Relaxed surfaces of Os2SiGa5 (Pnnm)

Miller indices refer to the conventional cell with roughly a = 6.4 Å, b = 6.5 Å, c = 6.7 Å. A slab's termination, or an adsorbate's site, needn't be the most stable one. Unless it was free, the lattice is the bulk crystal's, which may come from another functional.

A (111) slab (60 Ga, 24 Os and 12 Si atoms), relaxed in r2SCAN:
96
Lattice="8.9803 0 0 -0.2892 16.5876 0 0 0 25.7022" pbc="T T F"
Ga 2.213 1.62 7.339
Si 6.812 1.851 7.352
Ga 4.439 10.647 7.39
Ga 0.063 2.818 7.473
Ga 3.053 7.305 8.242
Ga 7.372 15.453 8.234
Ga 5.921 7.248 8.29
Ga 1.379 15.363 8.257
Os 4.452 5.226 8.493
Os -0.186 13.508 8.525
Ga 4.53 2.686 8.604
Ga -0.09 10.92 8.58
Ga 6.83 4.57 8.701
Ga 2.16 12.721 8.71
Si 2.295 4.602 8.776
Si 6.661 12.739 8.762
Ga 0.082 6.648 9.036
Ga 4.412 14.922 9.029
Os 6.074 0.541 9.062
Os 3.213 0.429 9.237
Os 1.365 8.795 9.173
Os 7.601 8.718 9.277
Os 0.186 4.178 9.613
Os 4.524 12.499 9.626
Ga 3.037 10.388 9.93
Ga 5.924 10.339 9.988
Ga 1.581 2.037 10.124
Ga 7.71 2.063 10.05
Ga 4.555 5.73 10.799
Ga -0.083 14.022 10.821
Si 6.874 7.514 10.955
Ga 2.26 7.552 10.972
Si 2.239 15.806 10.974
Ga 6.588 15.806 10.957
Ga 4.738 1.186 11.148
Ga 0.102 9.54 11.182
Ga 7.714 4.835 11.631
Ga 3.073 13.121 11.633
Ga 1.535 4.785 11.728
Ga 5.881 13.067 11.71
Os 4.445 10.903 12.147
Os 0.103 2.612 12.15
Ga 0.193 0.166 12.52
Ga 4.56 8.468 12.486
Os 6.14 6.414 12.783
Os 1.492 14.729 12.81
Ga 2.462 2.223 12.851
Si 6.952 2.223 12.851
Os 3.142 6.304 12.892
Si 2.317 10.517 12.851
Ga 6.808 10.517 12.851
Os 7.475 14.62 12.919
Ga 4.731 4.28 13.182
Ga 0.075 12.566 13.216
Os 4.821 1.833 13.552
Os 0.189 10.13 13.555
Ga 7.734 7.966 13.993
Ga 3.1 16.248 13.974
Ga 1.562 7.912 14.069
Ga 5.901 16.198 14.071
Ga 4.533 11.493 14.52
Ga 0.186 3.259 14.554
Si 2.395 5.228 14.728
Ga 7.027 5.227 14.745
Ga 2.375 13.481 14.73
Si 6.741 13.519 14.747
Ga 4.718 7.012 14.881
Ga 0.08 15.303 14.904
Ga 3.343 2.408 15.578
Ga 6.195 2.382 15.652
Ga 7.692 10.694 15.714
Ga 1.597 10.645 15.772
Os 4.738 0.268 16.089
Os 0.111 8.534 16.077
Os 6.014 12.315 16.425
Os 1.711 4.017 16.465
Os 3.27 12.238 16.53
Os 7.83 3.905 16.641
Ga 0.223 6.112 16.673
Ga 4.553 14.386 16.666
Si 6.954 8.295 16.94
Si 2.34 16.431 16.926
Ga 2.475 8.312 16.992
Ga 6.785 16.463 17.002
Ga 0.394 1.759 17.098
Ga 4.725 10.113 17.122
Os 4.821 7.525 17.178
Os 0.183 15.808 17.209
Ga 3.255 5.671 17.446
Ga 7.694 13.786 17.413
Ga 6.243 5.58 17.468
Ga 1.582 13.729 17.461
Ga 4.861 1.628 18.229
Ga 0.196 10.386 18.312
Si 7.093 2.594 18.35
Ga 2.711 2.826 18.363

A (111) slab (30 Ga, 12 Os and 6 Si atoms), relaxed in r2SCAN with the first 19 atoms held:
48
Lattice="8.9803 0 0 4.3456 8.2938 0 0 0 25.5488" pbc="T T F"
Ga 4.549 5.73 10.811
Si 6.808 7.584 10.964
Ga 11.298 7.584 10.964
Ga 4.721 1.144 11.117
Ga 7.753 4.84 11.817
Ga 10.497 4.795 11.888
Os 9.1 2.638 12.205
Ga 0.203 0.198 12.587
Os 6.109 6.409 12.79
Ga 2.462 2.223 12.851
Si 6.952 2.223 12.851
Os 12.141 6.33 12.912
Ga 4.721 4.248 13.115
Os 4.804 1.807 13.497
Ga 7.753 7.944 13.815
Ga 10.497 7.899 13.885
Ga 9.184 3.302 14.585
Ga 6.952 5.156 14.738
Si 11.442 5.156 14.738
Ga 2.24 1.673 7.311
Si 6.871 1.892 7.386
Ga 9.086 2.835 7.554
Ga 12.027 7.161 8.23
Ga 5.986 7.078 8.253
Os 4.454 5.172 8.515
Ga 4.545 2.648 8.589
Ga 6.825 4.465 8.763
Si 11.29 4.493 8.841
Os 6.091 0.532 9.059
Ga 9.056 6.656 9.094
Os 3.197 0.425 9.202
Os 9.167 4.233 9.705
Ga 1.57 2.048 10.129
Ga 7.726 2.084 10.069
Ga 4.723 6.999 14.912
Ga 3.325 2.335 15.699
Ga 6.265 2.281 15.734
Os 4.738 0.215 15.954
Os 10.683 4.006 16.438
Os 7.87 3.93 16.548
Ga 9.191 6.089 16.649
Si 6.983 8.199 16.856
Ga 11.409 8.183 16.893
Ga 9.344 1.807 17.093
Os 4.824 7.519 17.198
Ga 3.327 5.541 17.423
Ga 6.241 5.493 17.456
Ga 4.862 2.425 18.191

A (100) slab (40 Ga, 16 Os and 8 Si atoms), relaxed in r2SCAN:
64
Lattice="6.4515 0 0 0 13.9494 0 0 0 26.8739" pbc="T T F"
Ga 5.951 0.618 6.893
Si 0.131 2.999 7.093
Ga 2.104 1.475 7.972
Ga 2.345 8.797 8.112
Ga 2.413 12.132 8.064
Ga 2.379 5.293 8.172
Os 4.054 13.913 8.324
Os 4.022 7.041 8.382
Ga 5.692 12.079 8.701
Ga 5.615 8.897 8.902
Ga 5.576 5.206 8.981
Os 1.025 3.519 9.224
Ga 5.34 1.853 9.328
Os 1.059 10.496 9.289
Ga 3.267 3.488 10.234
Ga 3.321 10.48 10.311
Si 3.201 13.853 10.337
Si 3.253 7.09 10.378
Ga 1.065 1.853 11.183
Ga 0.974 5.147 11.198
Ga 0.988 8.827 11.196
Ga 0.935 12.133 11.192
Os 5.456 3.453 11.366
Os 5.469 10.443 11.486
Os 2.205 6.962 12.366
Os 2.221 13.946 12.378
Ga 4.245 1.623 12.501
Ga 4.243 5.322 12.464
Ga 4.29 8.588 12.489
Ga 4.271 12.318 12.464
Si 6.419 3.458 13.409
Ga 6.443 6.942 13.425
Ga 0.008 13.916 13.449
Si 0.032 10.433 13.465
Ga 2.161 1.613 14.385
Ga 2.18 5.343 14.41
Ga 2.206 8.598 14.373
Ga 2.209 12.297 14.41
Os 4.231 6.971 14.496
Os 4.246 13.937 14.508
Os 0.982 3.468 15.388
Os 0.995 10.428 15.508
Ga 5.463 1.853 15.678
Ga 5.516 5.159 15.682
Ga 5.387 8.828 15.691
Ga 5.478 12.122 15.676
Si 3.199 0.115 16.496
Si 3.25 6.879 16.537
Ga 3.131 3.505 16.563
Ga 3.184 10.463 16.64
Ga 1.112 8.828 17.545
Os 5.393 3.521 17.585
Os 5.427 10.494 17.65
Ga 0.875 12.181 17.892
Ga 0.836 1.922 17.972
Ga 0.759 5.104 18.173
Os 2.43 0.066 18.492
Os 2.398 6.938 18.55
Ga 4.073 12.267 18.702
Ga 4.106 1.822 18.762
Ga 4.039 5.157 18.81
Ga 4.347 8.45 18.902
Si 6.32 9.973 19.78
Ga 0.501 7.593 19.981

A (001) slab (20 Ga, 8 Os and 4 Si atoms), relaxed in r2SCAN with the first 12 atoms held:
32
Lattice="6.247 0 0 0 6.4515 0 0 0 28.3294" pbc="T T F"
Si 3.123 0 12.523
Os 5.169 1.009 12.523
Ga 0 3.226 12.523
Os 1.078 5.443 12.523
Ga 0.924 1.015 14.165
Ga 5.323 5.437 14.165
Ga 4.048 2.211 14.369
Ga 2.199 4.24 14.369
Ga 3.123 0 16.01
Os 2.046 2.217 16.01
Si 0 3.226 16.01
Os 4.201 4.234 16.01
Ga 4.26 2.116 7.567
Ga 2.049 4.494 7.629
Ga 0.467 0.543 7.795
Ga 3.334 0.035 8.741
Si 0.019 3.347 8.671
Os 2.025 2.211 9.026
Os 4.173 4.194 9.12
Ga 4.107 2.173 10.602
Ga 2.145 4.277 10.612
Ga 0.962 1.044 10.882
Ga 5.32 5.427 10.856
Ga 4.043 2.236 17.695
Ga 2.204 4.216 17.694
Ga 0.978 1.029 17.954
Ga 5.27 5.423 17.954
Os 5.135 1.007 19.413
Os 1.112 5.445 19.413
Si 3.123 0.001 19.733
Ga 0.001 3.225 19.759
Ga 6.245 6.449 21.291
